Relaxed point defects in GaLiHgS3 (Cc)

Each is one defect in a periodic cell, named by the atoms that it adds and removes. Nearby atoms may have rearranged, and its site needn't be the most stable one. Unless it was free, the lattice is the bulk crystal's, which may come from another functional.

One interstitial Ga atom (Ga13Hg12Li12S36, charge +3), loosely relaxed in r2SCAN:
73
Lattice="-11.9037 0 -0.0034 -5.9519 -10.3158 -0.0017 -0.0411 0 12.8282" pbc="T T T"
Ga -11.943 -8.026 0.048
Li -7.972 -7.931 0.016
Hg -3.751 -1.171 0.013
Hg -9.779 -4.94 0.192
Ga -8.87 -0.18 0.985
S -15.878 -8.762 2.21
S -13.675 -4.635 2.33
S -6.06 -4.417 2.258
S -12.213 -1.146 2.305
S -7.678 -8.034 2.39
S -11.948 -7.932 2.353
S -4.086 -1.289 2.556
S -10.007 -4.793 2.658
S -7.915 -1.117 2.784
Ga -6.034 -9.354 3.124
Ga -5.993 -2.305 3.143
Ga -11.974 -5.807 3.222
Hg -9.764 -9.116 3.278
Li -7.85 -5.801 3.273
Li -2.078 -2.418 3.274
Hg -3.849 -5.227 3.403
Hg -10.243 -2.381 3.391
Li -13.76 -9.078 3.451
S -6.034 -9.317 5.438
S -12.048 -5.846 5.529
S -6.037 -2.402 5.468
S -7.791 -5.738 5.633
S -1.843 -2.332 5.637
S -13.711 -9.177 5.757
S -10.03 -8.97 5.807
S -4.13 -5.613 5.808
S -10.051 -2.156 5.894
Ga -6.065 -4.526 6.342
Ga -11.963 -7.967 6.432
Li -7.899 -7.998 6.407
Ga -12.019 -1.121 6.354
Hg -3.893 -1.13 6.406
Hg -15.842 -8.137 6.456
Hg -9.882 -4.703 6.471
Li -13.908 -4.562 6.494
Li -7.899 -1.125 6.466
S -6.077 -4.429 8.668
S -12.046 -0.963 8.697
S -7.837 -8.006 8.789
S -11.999 -7.861 8.76
S -13.713 -4.559 8.864
S -7.788 -1.125 8.931
S -16.02 -8.169 9.029
S -4.051 -1.287 8.968
S -10.015 -4.764 9.076
Hg -9.983 -2.301 9.233
Hg -3.94 -5.667 9.479
Ga -5.94 -2.337 9.547
Li -13.892 -9.104 9.587
Ga -6.093 -9.136 9.559
Li -7.884 -5.763 9.597
Ga -11.991 -5.748 9.627
Li -1.969 -2.302 9.612
Hg -9.892 -9.133 9.664
Li -7.97 -1.122 11.292
S -6.214 -9.262 11.889
S -6.004 -2.33 11.884
S -12.012 -5.903 11.962
S -7.748 -5.674 11.979
S -1.753 -2.321 11.978
S -4.093 -5.375 12.111
S -13.879 -9.156 12.201
S -10.077 -9.014 12.223
S -9.905 -1.825 12.548
Hg -16.322 -7.667 12.742
Li -13.84 -4.545 12.797
Ga -6.056 -4.435 12.754
Ga -12.035 -1.061 12.803

One interstitial Ga atom (Ga13Hg12Li12S36, charge +1), loosely relaxed in r2SCAN:
73
Lattice="-11.9037 0 -0.0034 -5.9519 -10.3158 -0.0017 -0.0411 0 12.8282" pbc="T T T"
Hg -15.906 -7.994 0.019
Li -7.853 -7.93 0.021
Hg -9.847 -4.698 0.047
Li -13.908 -4.618 0.076
Ga -5.913 -0.229 1.127
S -11.959 -7.914 2.269
S -6.044 -4.516 2.305
S -11.996 -1.032 2.263
S -7.79 -8.089 2.397
S -13.757 -4.642 2.43
S -7.801 -1.286 2.408
S -15.979 -8.226 2.569
S -10.024 -4.82 2.589
S -4.096 -1.385 2.59
Li -13.884 -9.244 3.211
Ga -6.018 -9.221 3.165
Ga -11.994 -5.782 3.181
Li -7.899 -5.829 3.222
Li -1.943 -2.37 3.195
Hg -3.934 -5.756 3.287
Hg -10.013 -2.378 3.299
Ga -6.012 -2.445 3.262
Hg -9.784 -9.226 3.367
S -6.053 -9.315 5.485
S -12.016 -5.876 5.5
S -13.745 -9.203 5.588
S -7.772 -5.758 5.607
S -6.07 -2.437 5.553
S -1.814 -2.324 5.589
S -4.095 -5.589 5.831
S -10.033 -2.153 5.829
S -10.056 -9.043 5.864
Ga -12.021 -8.009 6.345
Hg -15.816 -8.086 6.446
Li -7.912 -8.002 6.414
Hg -9.854 -4.672 6.435
Li -13.883 -4.566 6.424
Ga -6.043 -4.586 6.394
Ga -11.988 -1.132 6.352
Hg -3.878 -1.26 6.457
Li -7.935 -1.109 6.471
S -12.09 -7.885 8.675
S -6.09 -4.443 8.716
S -12.049 -1.025 8.678
S -7.759 -7.999 8.795
S -13.792 -4.6 8.807
S -7.834 -1.153 8.856
S -15.994 -8.212 9.001
S -10.049 -4.802 8.992
S -4.092 -1.308 9.022
Hg -9.917 -9.077 9.363
Ga -12.03 -5.747 9.545
Ga -6.043 -9.214 9.551
Hg -3.986 -5.722 9.621
Li -1.965 -2.366 9.63
Hg -9.942 -2.315 9.567
Ga -6.068 -2.308 9.582
Li -13.9 -9.219 9.654
Li -7.922 -5.765 9.662
S -6.11 -9.333 11.886
S -12.069 -5.819 11.885
S -6.017 -2.37 11.918
S -13.838 -9.138 12.042
S -10.037 -8.751 12.013
S -7.769 -5.694 12.038
S -1.79 -2.383 12.055
S -10.096 -2.226 12.15
S -4.122 -5.546 12.187
Hg -3.545 -0.793 12.36
Li -8.092 -1.194 12.693
Ga -12.069 -7.937 12.75
Ga -6.036 -4.503 12.798
Ga -11.95 -1.135 12.773

One interstitial Ga atom (Ga13Hg12Li12S36, charge +2, atomic moments summing to 0.7 μB), loosely relaxed in r2SCAN:
73
Lattice="-11.9037 0 -0.0034 -5.9519 -10.3158 -0.0017 -0.0411 0 12.8282" pbc="T T T"
Ga -11.943 -7.991 0.028
Li -7.984 -7.942 0.035
Li -13.813 -4.551 0.033
Hg -9.837 -4.636 0.015
Hg -3.808 -1.152 0.047
Ga -9.04 -0.128 0.993
S -11.963 -7.915 2.336
S -6.045 -4.425 2.258
S -12.037 -1.04 2.307
S -7.723 -8.022 2.405
S -13.726 -4.629 2.397
S -15.907 -8.311 2.471
S -10.013 -4.791 2.572
S -4.062 -1.281 2.584
S -7.887 -1.124 2.715
Ga -6.003 -9.221 3.175
Ga -11.974 -5.776 3.18
Li -7.871 -5.764 3.222
Li -1.997 -2.376 3.24
Ga -5.965 -2.325 3.155
Hg -9.8 -9.103 3.285
Hg -3.905 -5.693 3.254
Li -13.764 -9.114 3.442
Hg -10.103 -2.434 3.42
S -6.03 -9.306 5.49
S -12.009 -5.858 5.503
S -6.038 -2.412 5.48
S -7.777 -5.746 5.599
S -1.809 -2.315 5.617
S -13.724 -9.194 5.76
S -10.028 -8.99 5.819
S -4.093 -5.598 5.782
S -10.03 -2.153 5.916
Ga -6.035 -4.555 6.321
Ga -11.968 -7.979 6.402
Li -7.905 -7.99 6.42
Li -13.878 -4.559 6.433
Hg -3.88 -1.164 6.395
Ga -11.993 -1.121 6.378
Hg -15.829 -8.068 6.469
Hg -9.856 -4.697 6.464
Li -7.899 -1.133 6.519
S -12.007 -7.875 8.734
S -6.08 -4.446 8.654
S -12.051 -0.975 8.716
S -7.833 -8.009 8.806
S -13.721 -4.567 8.819
S -16.012 -8.175 9.045
S -10.02 -4.796 9.042
S -4.059 -1.309 8.962
S -7.813 -1.153 8.969
Hg -3.943 -5.66 9.5
Ga -5.96 -2.35 9.545
Hg -10.032 -2.34 9.493
Hg -9.903 -9.151 9.633
Li -13.889 -9.123 9.597
Ga -6.084 -9.149 9.559
Ga -12.003 -5.759 9.599
Li -7.883 -5.773 9.645
Li -1.975 -2.321 9.637
Li -7.927 -1.098 11.361
S -6.184 -9.284 11.901
S -12.035 -5.878 11.931
S -6 -2.369 11.884
S -7.782 -5.699 12.025
S -1.808 -2.316 12.023
S -4.097 -5.406 12.119
S -13.877 -9.117 12.173
S -10.093 -9.011 12.198
S -10.001 -2.018 12.281
Hg -16.236 -7.743 12.728
Ga -6.069 -4.477 12.763
Ga -12.037 -1.095 12.803

S in place of one Li atom (Ga12Hg12Li11S37, charge +1), loosely relaxed in r2SCAN:
72
Lattice="-11.9037 0 -0.0034 -5.9519 -10.3158 -0.0017 -0.0411 0 12.8282" pbc="T T T"
Li -7.876 -7.954 0.001
Li -13.817 -4.516 0.021
Li -7.905 -0.976 0.184
S -12.037 -7.857 2.174
S -12.015 -0.925 2.229
S -6.116 -4.325 2.264
S -16.127 -8.003 2.41
S -7.846 -7.967 2.384
S -13.709 -4.508 2.408
S -10.013 -4.811 2.494
S -4.033 -1.249 2.526
S -7.872 -1.187 2.816
Ga -6.064 -9.095 3.085
Hg -9.981 -9.043 3.102
Ga -11.987 -5.782 3.069
Hg -3.935 -5.602 3.124
Li -7.884 -5.728 3.224
Li -1.944 -2.248 3.218
Hg -10.273 -2.464 3.267
Ga -5.865 -2.285 3.255
S -14.227 -9.661 3.841
S -6.06 -9.332 5.426
S -12.016 -5.946 5.41
S -5.929 -2.43 5.546
S -7.742 -5.73 5.603
S -1.792 -2.319 5.603
S -9.995 -9.068 5.697
S -4.062 -5.575 5.727
S -10.052 -2.205 5.778
S -13.767 -9.403 5.865
Ga -11.885 -8.05 6.296
Li -7.928 -8.001 6.364
Hg -9.879 -4.714 6.44
Li -13.837 -4.59 6.374
Ga -5.994 -4.57 6.381
Ga -11.96 -1.145 6.367
Hg -16.17 -7.934 6.532
Li -7.913 -1.431 6.492
Hg -3.796 -1.175 6.534
S -12.014 -7.914 8.615
S -13.747 -4.6 8.749
S -6.054 -4.441 8.705
S -11.99 -1.01 8.682
S -7.782 -8.037 8.753
S -7.815 -1.182 8.823
S -15.968 -8.183 9.006
S -10.029 -4.775 8.982
S -4.069 -1.315 9.047
Ga -12.002 -5.766 9.502
Li -13.845 -9.238 9.603
Ga -6.043 -9.192 9.553
Hg -9.878 -9.108 9.619
Li -7.899 -5.791 9.609
Li -1.936 -2.352 9.611
Ga -6.044 -2.3 9.587
Hg -3.931 -5.636 9.654
Hg -9.902 -2.289 9.677
S -12.027 -5.829 11.828
S -6.061 -9.269 11.867
S -6.102 -2.343 11.924
S -13.719 -9.162 11.982
S -7.751 -5.711 12
S -1.802 -2.292 11.999
S -10.022 -8.971 12.162
S -4.085 -5.473 12.197
S -9.999 -2.092 12.247
Hg -15.788 -7.993 12.708
Ga -11.968 -7.953 12.712
Hg -9.87 -4.627 12.729
Ga -11.972 -1.09 12.725
Ga -6.044 -4.483 12.754
Hg -3.891 -1.158 12.754

S in place of one Li atom (Ga12Hg12Li11S37, charge +3), loosely relaxed in r2SCAN:
72
Lattice="-11.9037 0 -0.0034 -5.9519 -10.3158 -0.0017 -0.0411 0 12.8282" pbc="T T T"
Li -7.836 -7.992 0.018
Li -7.919 -1.077 0.118
S -11.703 -7.835 2.154
S -12.083 -1.05 2.24
S -13.648 -4.57 2.29
S -6.11 -4.235 2.286
S -7.419 -7.943 2.395
S -9.963 -4.768 2.485
S -4.086 -1.167 2.519
S -15.688 -8.478 2.779
S -8.045 -1.074 2.803
Hg -9.584 -8.972 3.127
Ga -11.905 -5.783 3.065
Li -7.836 -5.7 3.23
Li -2.046 -2.299 3.176
Ga -5.957 -9.37 3.275
Hg -3.86 -5.15 3.305
Ga -5.915 -2.171 3.284
Hg -10.461 -2.56 3.421
S -13.995 -9.392 3.485
S -12.054 -5.898 5.384
S -6.175 -9.415 5.544
S -6.018 -2.396 5.549
S -13.948 -9.269 5.612
S -7.796 -5.759 5.591
S -1.846 -2.371 5.575
S -10.074 -9.105 5.663
S -4.148 -5.577 5.745
S -10.099 -2.214 5.847
Ga -11.915 -7.993 6.234
Li -8.046 -8.003 6.416
Li -13.896 -4.611 6.417
Ga -6.101 -4.549 6.382
Li -7.972 -1.306 6.439
Hg -9.872 -4.742 6.501
Ga -12.041 -1.236 6.461
Hg -3.827 -1.238 6.545
Hg -16.337 -7.921 6.574
S -12.074 -7.935 8.543
S -6.123 -4.442 8.699
S -12.057 -1.048 8.75
S -7.788 -8.027 8.779
S -13.803 -4.614 8.775
S -7.856 -1.163 8.786
S -15.99 -8.204 9.012
S -10.064 -4.801 9.006
S -4.107 -1.325 9.033
Hg -9.911 -9.117 9.532
Ga -12.047 -5.79 9.479
Li -13.842 -9.262 9.641
Ga -6.075 -9.212 9.576
Hg -4.005 -5.626 9.639
Li -2 -2.375 9.647
Hg -9.919 -2.301 9.643
Ga -6.091 -2.293 9.553
Li -7.936 -5.804 9.674
S -12.05 -5.867 11.804
S -6.011 -9.273 11.909
S -6.105 -2.368 11.898
S -1.826 -2.292 12.016
S -13.638 -9.224 12.062
S -9.963 -8.985 12.099
S -7.794 -5.739 12.066
S -4.13 -5.523 12.246
S -10.012 -2.109 12.226
Hg -15.696 -7.982 12.395
Ga -11.872 -7.96 12.695
Hg -9.931 -4.618 12.692
Li -13.88 -4.55 12.737
Ga -11.974 -1.121 12.706
Hg -3.919 -1.145 12.731
Ga -6.095 -4.49 12.754

S in place of one Li atom (Ga12Hg12Li11S37, charge -1), loosely relaxed in r2SCAN:
72
Lattice="-11.9037 0 -0.0034 -5.9519 -10.3158 -0.0017 -0.0411 0 12.8282" pbc="T T T"
Li -13.864 -4.536 0.041
Li -7.928 -7.887 0.051
Hg -9.881 -4.499 0.114
Hg -3.9 -1.136 0.091
Hg -15.811 -8.035 0.173
S -8.404 -1.998 1.817
S -12.167 -0.887 2.219
S -12.042 -7.943 2.292
S -5.945 -4.306 2.325
S -7.773 -7.845 2.441
S -13.782 -4.648 2.427
S -7.051 -0.651 2.544
S -10.122 -4.767 2.626
S -15.915 -8.285 2.664
S -3.672 -1.27 2.651
Ga -6.057 -9.089 3.144
Ga -12.024 -5.837 3.135
Hg -9.877 -9.038 3.159
Hg -3.987 -5.803 3.232
Li -7.898 -5.551 3.218
Ga -5.63 -2.207 3.241
Li -1.758 -2.452 3.313
Hg -10.248 -2.162 3.41
S -6.08 -9.252 5.492
S -13.707 -9.137 5.526
S -12.016 -5.854 5.494
S -5.957 -2.393 5.541
S -7.734 -5.669 5.614
S -1.807 -2.303 5.689
S -10.02 -8.946 5.778
S -4.069 -5.572 5.82
S -10.059 -2.091 5.871
Hg -15.73 -8.094 6.437
Ga -12.003 -8 6.363
Li -7.921 -7.924 6.444
Hg -9.883 -4.678 6.383
Ga -5.974 -4.522 6.403
Ga -12.011 -1.045 6.389
Li -7.871 -1.045 6.376
Li -13.871 -4.572 6.461
Hg -3.86 -1.074 6.456
S -12.035 -7.885 8.703
S -6.061 -4.414 8.732
S -12.081 -0.931 8.704
S -7.843 -7.964 8.846
S -13.769 -4.595 8.849
S -7.822 -1.142 8.799
S -16.024 -8.162 8.996
S -10.051 -4.784 8.962
S -4.085 -1.274 9.014
Hg -9.97 -2.288 9.479
Li -13.906 -9.181 9.598
Ga -6.081 -9.121 9.594
Ga -12.009 -5.758 9.595
Ga -6.044 -2.27 9.572
Li -1.985 -2.327 9.634
Hg -9.928 -9.104 9.684
Li -7.923 -5.71 9.694
Hg -3.958 -5.696 9.714
S -6.116 -9.226 11.913
S -12.018 -5.831 11.915
S -6.075 -2.322 11.902
S -13.801 -9.057 11.971
S -1.905 -2.289 12.012
S -10.217 -2.115 12.004
S -7.821 -5.613 12.091
S -10.069 -8.969 12.238
S -4.142 -5.53 12.246
Li -8.107 -1.023 12.559
Ga -12.083 -1.068 12.722
Ga -12.025 -7.968 12.815
Ga -6.055 -4.444 12.819

S in place of one Li atom (Ga12Hg12Li11S37, charge +2, atomic moments summing to 0.7 μB), relaxed in r2SCAN:
72
Lattice="-11.9037 0 -0.0034 -5.9519 -10.3158 -0.0017 -0.0411 0 12.8282" pbc="T T T"
Li -13.837 -4.541 0.01
Li -7.906 -1.016 0.142
S -11.824 -7.761 2.119
S -12.114 -0.911 2.214
S -6.097 -4.343 2.277
S -7.764 -7.922 2.38
S -13.727 -4.528 2.397
S -16.011 -8.128 2.528
S -10.003 -4.704 2.503
S -4.081 -1.233 2.496
S -7.91 -1.148 2.895
Hg -9.844 -9.068 3.144
Ga -6.052 -9.118 3.128
Ga -11.956 -5.718 3.069
Li -7.901 -5.69 3.236
Hg -3.927 -5.639 3.157
Li -2.025 -2.265 3.204
Hg -10.501 -2.431 3.33
Ga -5.851 -2.319 3.286
S -13.661 -9.561 3.635
S -12.014 -5.924 5.405
S -6.106 -9.352 5.451
S -7.75 -5.739 5.603
S -5.935 -2.437 5.562
S -1.799 -2.329 5.587
S -13.801 -9.377 5.699
S -10.028 -9.098 5.71
S -4.074 -5.574 5.738
S -10.067 -2.194 5.789
Ga -11.878 -8.013 6.3
Li -7.967 -8.001 6.378
Li -13.848 -4.591 6.381
Ga -6.013 -4.577 6.396
Ga -11.985 -1.162 6.402
Hg -9.854 -4.713 6.463
Li -7.914 -1.406 6.463
Hg -16.289 -7.901 6.554
Hg -3.786 -1.225 6.57
S -12.038 -7.912 8.598
S -13.779 -4.602 8.748
S -6.064 -4.453 8.714
S -12.014 -1.016 8.705
S -7.771 -8.023 8.754
S -7.822 -1.171 8.798
S -15.96 -8.202 8.996
S -10.042 -4.767 8.986
S -4.082 -1.317 9.062
Ga -12.022 -5.75 9.487
Li -13.845 -9.249 9.632
Ga -6.042 -9.192 9.557
Hg -9.868 -9.103 9.572
Li -7.913 -5.787 9.628
Li -1.954 -2.364 9.621
Ga -6.063 -2.306 9.571
Hg -3.939 -5.661 9.679
Hg -9.9 -2.276 9.67
S -12.038 -5.825 11.81
S -6.06 -9.262 11.875
S -6.113 -2.368 11.913
S -13.713 -9.17 12.022
S -7.78 -5.722 12.019
S -1.815 -2.312 12.001
S -10.013 -8.988 12.12
S -4.108 -5.525 12.226
S -10.016 -2.083 12.246
Ga -11.942 -7.948 12.658
Hg -9.893 -4.614 12.72
Hg -3.908 -1.164 12.703
Ga -11.994 -1.092 12.702
Hg -15.794 -8.026 12.754
Li -7.93 -7.967 12.823
Ga -6.064 -4.504 12.752

S in place of one Hg atom (Ga12Hg11Li12S37, charge +2), loosely relaxed in r2SCAN:
72
Lattice="-11.9037 0 -0.0034 -5.9519 -10.3158 -0.0017 -0.0411 0 12.8282" pbc="T T T"
Li -7.927 -1.099 0.049
Li -8.01 -8.022 0.084
Li -13.883 -4.62 0.055
S -12.355 -7.785 2.158
S -5.909 -4.212 2.307
S -11.913 -1.074 2.275
S -13.798 -4.486 2.426
S -16.324 -8.037 2.466
S -10.038 -4.824 2.477
S -7.823 -1.062 2.46
S -8.127 -8.44 2.754
S -3.995 -0.951 2.772
Ga -12.045 -5.735 3.046
Li -14.146 -9.059 3.119
Li -7.856 -5.598 3.144
Hg -9.812 -2.423 3.226
Li -1.874 -2.261 3.193
Ga -5.985 -9.392 3.31
Hg -3.893 -5.656 3.323
Ga -6.085 -2.148 3.289
S -9.906 -9.276 3.461
S -11.902 -5.869 5.385
S -13.713 -9.189 5.495
S -7.724 -5.747 5.523
S -1.677 -2.366 5.546
S -5.941 -9.358 5.574
S -9.93 -9.209 5.578
S -5.976 -2.394 5.574
S -4.05 -5.578 5.845
S -9.951 -2.169 5.789
Ga -11.994 -7.969 6.182
Li -7.796 -7.983 6.366
Li -13.78 -4.63 6.362
Ga -6.017 -4.584 6.376
Ga -11.881 -1.184 6.418
Li -7.883 -1.093 6.431
Hg -15.678 -8.048 6.535
Hg -9.763 -4.639 6.469
Hg -3.689 -1.652 6.677
S -11.978 -7.898 8.512
S -13.762 -4.604 8.744
S -6.093 -4.448 8.704
S -12.039 -1.052 8.721
S -7.794 -8.017 8.752
S -7.819 -1.141 8.798
S -16.007 -8.197 9.036
S -9.996 -4.79 8.993
S -4.092 -1.289 9.073
Ga -6.072 -9.215 9.548
Ga -11.992 -5.758 9.465
Li -13.856 -9.197 9.563
Hg -9.9 -9.02 9.591
Hg -3.953 -5.666 9.638
Hg -9.889 -2.284 9.613
Ga -6.089 -2.312 9.561
Li -1.959 -2.404 9.717
Li -7.892 -5.809 9.763
S -12.072 -5.839 11.792
S -6.192 -9.306 11.89
S -6.077 -2.354 11.898
S -13.838 -9.202 11.952
S -1.869 -2.345 12.139
S -10.167 -8.887 12.164
S -7.757 -5.752 12.203
S -4.119 -5.545 12.196
S -10.066 -2.12 12.173
Hg -3.864 -0.989 12.442
Hg -15.899 -8.059 12.703
Ga -12.186 -7.93 12.748
Hg -9.939 -4.614 12.731
Ga -6.012 -4.47 12.801
Ga -11.994 -1.111 12.755

S in place of one Hg atom (Ga12Hg11Li12S37, charge +1, atomic moments summing to 0.7 μB), relaxed in r2SCAN:
72
Lattice="-11.9037 0 -0.0034 -5.9519 -10.3158 -0.0017 -0.0411 0 12.8282" pbc="T T T"
Li -7.924 -1.113 0.023
Li -8.002 -8.016 0.11
Hg -3.941 -1.163 0.082
S -12.219 -7.841 2.186
S -6.108 -4.476 2.268
S -12.061 -0.999 2.272
S -13.805 -4.543 2.373
S -7.846 -1.179 2.419
S -16.08 -8.156 2.52
S -10.088 -4.769 2.483
S -4.108 -1.395 2.595
S -7.938 -8.097 2.803
Ga -12.057 -5.757 3.039
Ga -6.081 -2.338 3.142
Li -13.943 -9.208 3.16
Hg -3.957 -5.673 3.217
Hg -9.943 -2.329 3.188
Li -1.98 -2.327 3.187
Ga -5.946 -9.292 3.284
Li -8.004 -5.61 3.265
S -9.649 -9.024 3.531
S -11.947 -5.813 5.387
S -6.046 -2.432 5.494
S -5.926 -9.304 5.567
S -13.633 -9.177 5.551
S -9.837 -9.001 5.603
S -7.771 -5.723 5.616
S -1.732 -2.296 5.557
S -4.068 -5.558 5.781
S -10 -2.113 5.765
Ga -11.929 -7.908 6.22
Li -7.74 -7.946 6.442
Li -13.829 -4.569 6.368
Ga -6.021 -4.568 6.382
Ga -11.925 -1.125 6.413
Li -7.892 -1.099 6.425
Hg -15.644 -8.008 6.488
Hg -9.826 -4.562 6.467
Hg -3.846 -1.556 6.525
S -11.916 -7.887 8.547
S -6.062 -4.45 8.704
S -12.039 -1.018 8.721
S -7.799 -8.028 8.798
S -13.757 -4.607 8.753
S -7.814 -1.158 8.8
S -15.975 -8.203 9.012
S -10.018 -4.742 8.998
S -4.11 -1.289 8.994
Ga -11.985 -5.757 9.488
Li -13.812 -9.198 9.552
Ga -6.048 -9.186 9.572
Li -1.995 -2.36 9.648
Ga -6.07 -2.316 9.57
Hg -9.862 -9.103 9.711
Li -7.911 -5.783 9.664
Hg -3.935 -5.69 9.651
Hg -9.905 -2.241 9.651
S -12.06 -5.858 11.811
S -6.133 -9.266 11.912
S -13.769 -9.206 11.95
S -6.104 -2.431 11.896
S -1.901 -2.27 12.036
S -7.82 -5.799 12.07
S -10.117 -9.004 12.226
S -4.122 -5.57 12.201
S -10.094 -2.105 12.203
Hg -9.919 -4.608 12.74
Ga -12.045 -1.096 12.747
Hg -15.821 -8.074 12.753
Ga -12.087 -7.964 12.753
Ga -6.076 -4.57 12.756
Li -13.912 -4.542 12.809

S in place of one Ga atom (Ga11Hg12Li12S37, charge +3), loosely relaxed in r2SCAN:
72
Lattice="-11.9037 0 -0.0034 -5.9519 -10.3158 -0.0017 -0.0411 0 12.8282" pbc="T T T"
Li -7.844 -8.013 0.01
Li -7.936 -1.202 0.059
S -12.149 -7.859 2.272
S -13.621 -4.522 2.349
S -6.01 -4.49 2.3
S -11.81 -0.856 2.332
S -7.797 -1.214 2.433
S -9.976 -4.905 2.517
S -4.083 -1.368 2.523
S -7.683 -8.417 2.573
S -16.305 -8.202 2.553
S -5.972 -9.253 3.094
Li -14 -9.259 3.17
Ga -11.949 -5.756 3.219
Li -7.832 -5.824 3.188
Ga -6.026 -2.362 3.171
Li -1.902 -2.225 3.156
Hg -10.565 -9.439 3.408
Hg -3.788 -5.147 3.436
Hg -9.573 -2.614 3.438
S -5.935 -9.361 5.269
S -13.679 -9.209 5.546
S -12.03 -5.853 5.517
S -7.779 -5.718 5.55
S -6.032 -2.408 5.494
S -1.878 -2.297 5.529
S -10.035 -9.019 5.788
S -4.106 -5.547 5.847
S -10.009 -2.234 5.865
Li -7.908 -7.971 6.291
Ga -11.983 -1.271 6.292
Ga -11.974 -7.99 6.382
Ga -6.086 -4.527 6.381
Li -7.912 -1.121 6.448
Hg -15.573 -7.981 6.478
Li -13.872 -4.508 6.472
Hg -9.851 -4.788 6.566
Hg -3.893 -1.221 6.562
S -12.039 -0.965 8.597
S -7.843 -8.007 8.701
S -12.057 -7.879 8.695
S -6.147 -4.424 8.697
S -13.747 -4.518 8.841
S -7.818 -1.117 8.825
S -16.001 -8.132 8.964
S -10.044 -4.767 9.074
S -4.095 -1.305 9.066
Ga -6.081 -9.137 9.447
Hg -3.991 -5.579 9.509
Hg -9.919 -2.245 9.542
Hg -9.914 -9.098 9.615
Ga -12.031 -5.747 9.565
Ga -6.08 -2.292 9.58
Li -13.882 -9.211 9.662
Li -7.927 -5.811 9.705
Li -1.952 -2.284 9.713
S -6.035 -9.199 11.804
S -12.08 -5.861 11.893
S -6.104 -2.421 11.913
S -13.712 -9.267 12.086
S -7.811 -5.762 12.117
S -1.853 -2.216 12.137
S -10.03 -8.941 12.222
S -4.1 -5.477 12.154
S -10.075 -2.113 12.172
Hg -15.684 -7.891 12.354
Ga -11.97 -1.011 12.589
Hg -9.943 -4.597 12.742
Ga -11.995 -7.976 12.758
Li -13.886 -4.514 12.797
Ga -6.066 -4.549 12.786
Hg -4.026 -1.103 12.759

S in place of one Ga atom (Ga11Hg12Li12S37, charge +1), loosely relaxed in r2SCAN:
72
Lattice="-11.9037 0 -0.0034 -5.9519 -10.3158 -0.0017 -0.0411 0 12.8282" pbc="T T T"
Li -7.824 -8.053 0.001
Hg -9.841 -4.641 -0.003
Li -7.909 -1.19 0.049
S -12.02 -1.204 2.046
S -12.046 -7.879 2.284
S -6.045 -4.452 2.274
S -13.692 -4.609 2.35
S -7.819 -1.16 2.426
S -7.643 -8.244 2.521
S -16.248 -8.074 2.528
S -4.077 -1.39 2.514
S -9.975 -4.821 2.568
S -5.956 -9.153 3.14
Hg -9.978 -2.285 3.138
Li -13.985 -9.195 3.177
Ga -11.942 -5.752 3.183
Li -7.846 -5.773 3.235
Ga -6.067 -2.324 3.154
Li -1.923 -2.331 3.191
Hg -10.302 -9.4 3.379
Hg -3.88 -5.354 3.399
S -11.996 -5.81 5.491
S -6.028 -2.391 5.479
S -13.708 -9.118 5.562
S -7.788 -5.681 5.606
S -1.801 -2.212 5.579
S -10.054 -2.03 5.718
S -6.095 -9.111 5.829
S -10.033 -8.965 5.812
S -4.075 -5.566 5.858
Ga -11.985 -7.942 6.373
Li -13.857 -4.474 6.402
Hg -9.85 -4.484 6.391
Ga -6.032 -4.525 6.359
Li -7.912 -1.071 6.379
Ga -11.981 -1.009 6.38
Hg -15.77 -8.139 6.526
Li -7.997 -7.86 6.538
Hg -3.88 -1.194 6.485
S -12.032 -7.899 8.697
S -6.083 -4.43 8.689
S -12.002 -1.013 8.703
S -13.736 -4.596 8.781
S -7.799 -1.131 8.777
S -7.813 -8.006 8.895
S -10.018 -4.796 8.953
S -4.097 -1.295 9.014
S -15.965 -8.17 9.083
Ga -11.985 -5.757 9.539
Hg -9.874 -2.308 9.529
Li -1.972 -2.335 9.54
Ga -6.039 -9.195 9.55
Hg -3.955 -5.63 9.589
Ga -6.062 -2.297 9.552
Li -13.863 -9.233 9.688
Hg -9.911 -9.121 9.659
Li -7.91 -5.754 9.691
S -6.062 -9.378 11.882
S -12.018 -5.885 11.875
S -6.076 -2.429 11.886
S -1.87 -2.379 11.902
S -13.73 -9.241 12.105
S -7.776 -5.795 12.084
S -10.001 -2.205 12.093
S -4.097 -5.558 12.194
S -10.032 -9.008 12.255
Hg -15.846 -8.041 12.519
Ga -11.975 -1.267 12.619
Hg -3.887 -1.203 12.75
Ga -11.986 -8 12.773
Li -13.875 -4.582 12.793
Ga -6.049 -4.56 12.76
